Relaxed structures: Ia-3 Sc2O3(100) on F-43m SiC(100)

1 cell of Sc2O3(100) on 10 of SiC(100), with [001] along [02-1]; the film is strained by −1.1% and −1.1% in the plane and +1.1% along its normal. The learned potential PET-MAD placed the film on the substrate, for up to three pairs of terminations. DFT then relaxed up to 6 Å on each side of the interface, with the rest of the substrate held and the rest of the film rigid, and the same atoms of each slab alone.

The strained slab of Ia-3 Sc2O3(100) alone (96 O and 64 Sc atoms), relaxed in r2SCAN+rVV10:
160
Lattice="-3.0762 9.2285 0 -9.2285 -3.0762 0 0 0 35.84" pbc="T T F"
O -6.067 -0.394 6.99
O -9.024 0.867 6.99
Sc -7.545 0.236 8.123
Sc -4.662 -0.81 8.15
Sc -10.428 1.285 8.152
Sc -4.469 6.389 8.55
O -2.492 5.821 8.894
O -6.446 6.959 8.895
O -8.455 -1.516 9.18
O -3.63 0.536 9.183
O -6.635 1.988 9.18
O -2.232 3.014 9.182
O -5.953 -0.628 9.668
O -9.137 1.1 9.669
O -5.004 4.915 9.663
O -3.934 7.863 9.664
Sc -9.883 -0.679 10.352
Sc -5.208 1.151 10.352
Sc -2.546 -0.552 10.462
Sc -3.317 4.101 10.462
Sc -7.142 -1.918 10.575
Sc -7.948 2.391 10.575
Sc -11.514 4.012 10.554
Sc -6.653 5.689 10.553
O -9.764 3.2 11.407
O -8.403 6.501 11.407
O -1.406 0.773 11.467
O -4.457 2.776 11.467
O -7.251 4.089 11.717
O -10.915 5.612 11.718
O -8.31 -0.928 11.85
O -6.781 1.4 11.85
O -3.174 5.827 11.784
O -5.764 6.95 11.784
O -3.97 0.118 11.892
O -1.893 3.431 11.892
Sc -9.083 4.85 12.54
Sc -2.931 1.774 12.612
Sc -9.207 -2.51 12.948
Sc -10.719 2.073 12.942
Sc -5.884 2.983 12.948
Sc -7.448 7.627 12.942
Sc -4.469 6.388 13.323
Sc -7.545 0.236 13.351
O -5.705 -0.489 14.035
O -9.386 0.961 14.035
O -5.508 4.705 14.035
O -3.43 8.072 14.035
O -1.644 1.229 14.131
O -4.219 2.319 14.131
O -9.783 3.64 14.132
O -8.383 6.06 14.132
O -8.202 -1.447 14.472
O -6.889 1.919 14.472
O -2.935 5.435 14.472
O -6.003 7.342 14.472
Sc -6.444 -1.959 15.434
Sc -9.852 -0.532 15.434
Sc -1.83 -0.421 15.434
Sc -5.237 1.005 15.434
Sc -8.646 2.432 15.435
Sc -4.032 3.97 15.434
Sc -11.391 4.081 15.434
Sc -6.777 5.62 15.435
O -3.588 0.091 16.397
O -2.275 3.458 16.396
O -7.548 3.897 16.397
O -10.618 5.804 16.396
O -6.258 -0.309 16.737
O -8.833 0.781 16.737
O -5.169 5.178 16.737
O -3.77 7.599 16.737
O -1.09 1.05 16.833
O -4.772 2.499 16.833
O -10.122 3.166 16.833
O -8.046 6.534 16.834
Sc -2.931 1.774 17.569
Sc -9.084 4.85 17.569
Sc -4.579 -0.974 17.92
Sc -10.512 1.446 17.92
Sc -6.117 3.641 17.92
Sc -12.05 6.06 17.92
Sc -7.545 0.237 18.271
Sc -4.469 6.389 18.272
O -8.584 -1.448 19.007
O -6.506 1.919 19.007
O -2.628 5.663 19.007
O -6.31 7.113 19.007
O -3.631 0.564 19.104
O -2.231 2.983 19.104
O -7.796 4.305 19.103
O -10.371 5.396 19.103
O -6.011 -0.718 19.444
O -9.08 1.19 19.444
O -5.125 4.705 19.445
O -3.813 8.072 19.444
Sc -7.108 -2.183 20.406
Sc -2.494 -0.644 20.407
Sc -9.853 -0.532 20.407
Sc -5.238 1.005 20.406
Sc -7.983 2.655 20.406
Sc -11.39 4.081 20.406
Sc -3.368 4.193 20.406
Sc -6.776 5.62 20.406
O -1.396 0.821 21.369
O -4.466 2.728 21.368
O -9.74 3.167 21.369
O -8.427 6.534 21.368
O -8.245 -0.974 21.709
O -6.846 1.447 21.709
O -3.182 5.843 21.709
O -5.757 6.933 21.709
O -3.97 0.09 21.805
O -1.894 3.458 21.806
O -7.242 4.126 21.805
O -10.925 5.575 21.805
Sc -2.932 1.774 22.517
Sc -9.084 4.85 22.488
Sc -9.181 -2.545 22.891
Sc -10.744 2.104 22.885
Sc -5.91 3.017 22.891
Sc -7.424 7.596 22.884
Sc -4.469 6.388 23.219
Sc -7.545 0.236 23.293
O -5.504 4.738 23.948
O -3.436 8.04 23.948
O -9.854 3.684 23.986
O -8.313 6.017 23.985
O -5.715 -0.522 24.124
O -9.377 0.995 24.125
O -1.635 1.207 24.061
O -4.229 2.341 24.06
O -8.225 -1.416 24.43
O -6.868 1.889 24.429
O -2.942 5.384 24.367
O -5.997 7.392 24.368
Sc -9.968 -0.6 25.277
Sc -5.125 1.074 25.279
Sc -8.677 2.703 25.256
Sc -9.49 7 25.256
Sc -1.781 -0.521 25.373
Sc -4.082 4.069 25.373
Sc -11.424 3.927 25.483
Sc -6.743 5.774 25.484
O -3.473 0.286 26.175
O -2.391 3.262 26.174
O -7.495 3.992 26.17
O -10.669 5.705 26.17
O -9.993 3.102 26.653
O -5.162 5.146 26.661
O -8.177 6.596 26.652
O -3.776 7.633 26.661
O -0.956 1.214 26.96
O -4.911 2.333 26.96
Sc -2.932 1.774 27.264
Sc -6.209 3.797 27.679
Sc -9.086 4.85 27.704
Sc -11.956 5.907 27.675
O -7.609 4.203 28.844
O -10.559 5.498 28.844

The interface (90 C, 96 O, 64 Sc and 90 Si atoms), relaxed in r2SCAN+rVV10:
340
Lattice="-3.0762 9.2285 0 -9.2285 -3.0762 0 0 0 57.6" pbc="T T F"
Si -7.7 -1.528 7.249
Si -4.624 1.548 7.249
Si -7.7 4.625 7.249
Si -1.548 4.625 7.249
Si -4.624 7.701 7.249
C -7.69 -2.406 8.889
C -7.691 -0.663 8.892
C -4.614 0.67 8.889
C -10.767 2.413 8.892
C -4.614 2.413 8.892
C -7.69 3.746 8.889
C -1.538 3.746 8.889
C -7.691 5.489 8.892
C -4.614 6.822 8.889
C -4.614 8.565 8.892
Si -9.229 -3.072 9.829
Si -9.23 0.002 9.829
Si -6.152 0.005 9.829
Si -3.078 0.002 9.829
Si -9.229 3.081 9.829
Si -6.154 3.078 9.829
Si -3.076 3.081 9.829
Si -9.23 6.155 9.829
Si -6.152 6.157 9.829
Si -3.078 6.155 9.829
C -9.31 -1.535 10.935
C -6.07 -1.535 10.933
C -9.147 1.541 10.933
C -6.234 1.541 10.935
C -2.994 1.541 10.933
C -9.31 4.617 10.935
C -6.07 4.617 10.933
C -3.158 4.617 10.935
C -6.234 7.693 10.935
C -2.994 7.693 10.933
Si -7.691 -1.536 11.996
Si -4.615 1.541 11.996
Si -7.691 4.617 11.996
Si -1.539 4.617 11.996
Si -4.615 7.693 11.996
Si -4.615 -1.536 12.066
Si -7.691 1.54 12.066
Si -1.538 1.54 12.066
Si -10.767 4.616 12.066
Si -4.615 4.616 12.066
C -7.691 -0.013 13.116
C -4.615 0.017 13.115
C -1.538 -0.013 13.116
C -10.767 3.063 13.116
C -7.691 3.093 13.115
C -4.615 3.063 13.116
C -1.538 3.093 13.115
C -7.691 6.139 13.116
C -10.767 6.169 13.115
C -4.615 6.169 13.115
Si -9.229 0 14.201
Si -6.152 0 14.201
Si -3.076 0 14.201
Si 0 0 14.201
Si -9.229 3.076 14.201
Si -6.152 3.076 14.201
Si -3.076 3.076 14.201
Si -9.229 6.152 14.201
Si -6.152 6.152 14.201
Si -3.076 6.152 14.201
C -9.229 -1.538 15.289
C -6.152 -1.538 15.289
C -9.229 1.538 15.289
C -6.152 1.538 15.289
C -3.076 1.538 15.289
C -9.229 4.614 15.289
C -6.152 4.614 15.289
C -3.076 4.614 15.289
C -6.152 7.69 15.289
C -3.076 7.69 15.289
Si -7.69 -1.538 16.377
Si -4.614 -1.538 16.377
Si -7.69 1.538 16.377
Si -4.614 1.538 16.377
Si -1.538 1.538 16.377
Si -10.767 4.614 16.377
Si -7.69 4.614 16.377
Si -4.614 4.614 16.377
Si -1.538 4.614 16.377
Si -4.614 7.69 16.377
C -7.69 0 17.464
C -4.614 0 17.464
C -1.538 0 17.464
C -10.767 3.076 17.464
C -7.69 3.076 17.464
C -4.614 3.076 17.464
C -1.538 3.076 17.464
C -10.767 6.152 17.464
C -7.69 6.152 17.464
C -4.614 6.152 17.464
Si -9.229 0 18.552
Si -6.152 0 18.552
Si -3.076 0 18.552
Si 0 0 18.552
Si -9.229 3.076 18.552
Si -6.152 3.076 18.552
Si -3.076 3.076 18.552
Si -9.229 6.152 18.552
Si -6.152 6.152 18.552
Si -3.076 6.152 18.552
C -9.229 -1.538 19.639
C -6.152 -1.538 19.639
C -9.229 1.538 19.639
C -6.152 1.538 19.639
C -3.076 1.538 19.639
C -9.229 4.614 19.639
C -6.152 4.614 19.639
C -3.076 4.614 19.639
C -6.152 7.69 19.639
C -3.076 7.69 19.639
Si -7.69 -1.538 20.727
Si -4.614 -1.538 20.727
Si -7.69 1.538 20.727
Si -4.614 1.538 20.727
Si -1.538 1.538 20.727
Si -10.767 4.614 20.727
Si -7.69 4.614 20.727
Si -4.614 4.614 20.727
Si -1.538 4.614 20.727
Si -4.614 7.69 20.727
C -7.709 -0.008 21.811
C -4.607 -0.001 21.797
C -1.535 0.002 21.838
C -10.774 3.072 21.828
C -7.679 3.066 21.805
C -4.624 3.081 21.805
C -1.52 3.08 21.832
C -10.776 6.15 21.837
C -7.706 6.156 21.792
C -4.595 6.164 21.806
Si -6.157 0.003 22.848
Si -6.155 6.157 22.832
Si -3.085 0.009 22.908
Si -9.212 3.038 22.886
Si -6.153 3.067 22.906
Si -3.083 3.103 22.876
Si -9.228 6.144 22.906
Si -3.079 6.174 22.947
Si -9.214 -0.016 22.968
Si -0.003 0 22.965
C -9.205 4.545 23.946
C -6.171 4.684 23.928
C -6.157 -1.471 23.955
C -6.136 1.468 23.97
C -9.169 1.552 24.039
C -3.111 1.602 23.952
C -3.1 4.608 23.991
C -6.159 7.623 23.952
C -9.239 -1.586 24.117
C -3.072 7.731 24.113
Si -4.619 -1.536 25.017
Si -7.681 4.62 25.041
Si -10.765 1.539 25.078
Si -4.617 1.543 25.084
Si -1.666 1.577 25.139
Si -10.652 4.562 25.141
Si -4.681 4.631 25.054
Si -4.697 7.629 25.148
Si -7.621 -1.484 25.154
Si -7.579 1.526 25.172
C -3.966 -0.016 25.994
C -2.284 -0.025 26.043
C -6.957 3.133 26.039
C -5.272 3.075 25.982
C -10.029 6.16 26.025
C -8.344 6.159 25.972
C -10.671 3.046 26.172
C -1.67 3.102 26.153
C -7.705 0.003 26.324
C -4.607 6.094 26.265
Si -9.363 0.269 26.94
Si -2.972 5.83 26.962
Si -6.023 3.728 27.514
Si -3.215 -0.381 27.601
Si -9.103 6.465 27.585
O -9.383 0.813 28.468
O -2.99 5.228 28.47
Sc -7.701 0.354 29.542
Sc -4.763 5.379 29.525
Sc -1.595 4.479 29.855
Sc -7.722 7.516 29.93
O -6.602 -0.998 30.54
O -5.79 6.794 30.516
O -6.859 1.689 30.629
O -2.469 2.774 30.686
O -9.909 3.069 30.692
O -5.524 4.101 30.776
O -9.174 0.485 31.024
O -3.198 5.329 31.046
O -4.065 -0.22 31.129
O -8.309 6.038 31.141
Sc -5.748 0.553 31.93
Sc -8.441 2.257 31.851
Sc -3.917 3.589 31.899
Sc -6.624 5.28 31.975
Sc -5.559 8.208 32.034
Sc -1.134 2.288 32.067
Sc -11.248 3.534 32.076
Sc -9.879 6.84 32.056
O -8.581 -1.565 32.917
O -3.792 7.397 32.915
O -4.645 1.923 32.968
O -7.73 3.891 32.967
O -1.853 0.601 33.189
O -10.522 5.222 33.208
O -5.923 -1.128 33.301
O -7.226 1.249 33.349
O -10.057 2.531 33.331
O -2.3 3.286 33.341
O -6.439 6.972 33.303
O -5.152 4.577 33.413
Sc -3.11 9.069 34.037
Sc -6.186 2.909 34.104
Sc -7.616 -0.457 34.44
Sc -3.225 1.702 34.442
Sc -9.145 4.123 34.442
Sc -4.751 6.294 34.452
Sc -7.721 7.533 34.833
Sc -1.567 4.454 34.857
O -3.604 -0.015 35.534
O -8.955 0.653 35.534
O -3.408 5.179 35.534
O -8.758 5.847 35.534
O -8.557 -2.027 35.631
O -4.894 2.371 35.63
O -7.469 3.462 35.63
O -3.805 7.859 35.631
O -6.177 -0.744 35.971
O -2.223 2.771 35.971
O -10.139 3.061 35.971
O -6.185 6.577 35.971
Sc -9.694 -0.817 36.933
Sc -5.08 0.721 36.933
Sc -8.488 2.147 36.933
Sc -3.874 3.686 36.933
Sc -7.282 5.112 36.933
Sc -2.668 6.651 36.934
Sc -10.027 6.762 36.934
Sc -5.412 8.3 36.933
O -1.564 0.794 37.895
O -6.838 1.233 37.896
O -5.525 4.6 37.895
O -10.799 5.039 37.896
O -3.944 -0.488 38.236
O -9.508 0.833 38.236
O -2.855 4.999 38.236
O -8.419 6.321 38.236
O -8.22 -1.553 38.333
O -4.34 2.192 38.332
O -8.022 3.641 38.333
O -4.144 7.385 38.332
Sc -6.181 2.917 39.068
Sc -3.106 9.069 39.068
Sc -7.829 0.168 39.42
Sc -2.996 1.05 39.419
Sc -9.367 4.783 39.419
Sc -4.534 5.664 39.419
Sc -1.567 4.455 39.771
Sc -7.72 7.531 39.771
O -6.484 -0.973 40.507
O -2.606 2.771 40.506
O -9.756 3.061 40.506
O -5.879 6.805 40.507
O -1.317 0.386 40.602
O -6.881 1.706 40.603
O -5.481 4.126 40.603
O -11.046 5.447 40.602
O -3.987 -0.015 40.944
O -9.261 0.424 40.943
O -3.101 5.408 40.943
O -8.376 5.847 40.944
Sc -5.744 0.498 41.906
Sc -1.13 2.036 41.905
Sc -8.489 2.147 41.905
Sc -3.874 3.686 41.906
Sc -11.233 3.798 41.905
Sc -6.618 5.335 41.906
Sc -10.026 6.762 41.905
Sc -5.412 8.299 41.905
O -8.601 -1.552 42.868
O -4.646 1.963 42.868
O -7.716 3.87 42.867
O -3.762 7.386 42.868
O -5.931 -1.153 43.209
O -10.096 2.589 43.208
O -2.267 3.244 43.209
O -6.432 6.985 43.209
O -1.87 0.564 43.305
O -7.22 1.232 43.304
O -5.144 4.6 43.306
O -10.493 5.268 43.304
Sc -6.182 2.916 44.016
Sc -3.105 9.068 43.987
Sc -7.598 -0.49 44.383
Sc -3.203 1.674 44.39
Sc -9.16 4.159 44.39
Sc -4.766 6.322 44.384
Sc -7.719 7.531 44.718
Sc -1.566 4.455 44.792
O -3.61 -0.047 45.447
O -8.754 5.88 45.447
O -8.487 -2.069 45.484
O -3.876 7.902 45.485
O -8.965 0.62 45.623
O -4.885 2.349 45.56
O -7.479 3.483 45.56
O -3.398 5.213 45.624
O -6.171 -0.694 45.867
O -2.246 2.802 45.929
O -10.118 3.032 45.929
O -6.192 6.526 45.866
Sc -9.664 -1.087 46.755
Sc -8.375 2.216 46.778
Sc -3.99 3.618 46.776
Sc -2.699 6.921 46.755
Sc -5.031 0.622 46.872
Sc -7.332 5.211 46.872
Sc -9.993 6.916 46.983
Sc -5.446 8.145 46.982
O -1.615 0.694 47.669
O -6.723 1.429 47.674
O -5.641 4.404 47.673
O -10.745 5.135 47.669
O -8.351 -1.491 48.151
O -3.95 -0.454 48.16
O -8.413 6.288 48.16
O -4.014 7.321 48.152
O -4.206 2.356 48.46
O -8.161 3.475 48.459
Sc -6.182 2.916 48.763
Sc -2.901 0.897 49.174
Sc -9.459 4.939 49.178
Sc -3.107 9.068 49.203
O -1.505 0.487 50.343
O -10.859 5.346 50.343
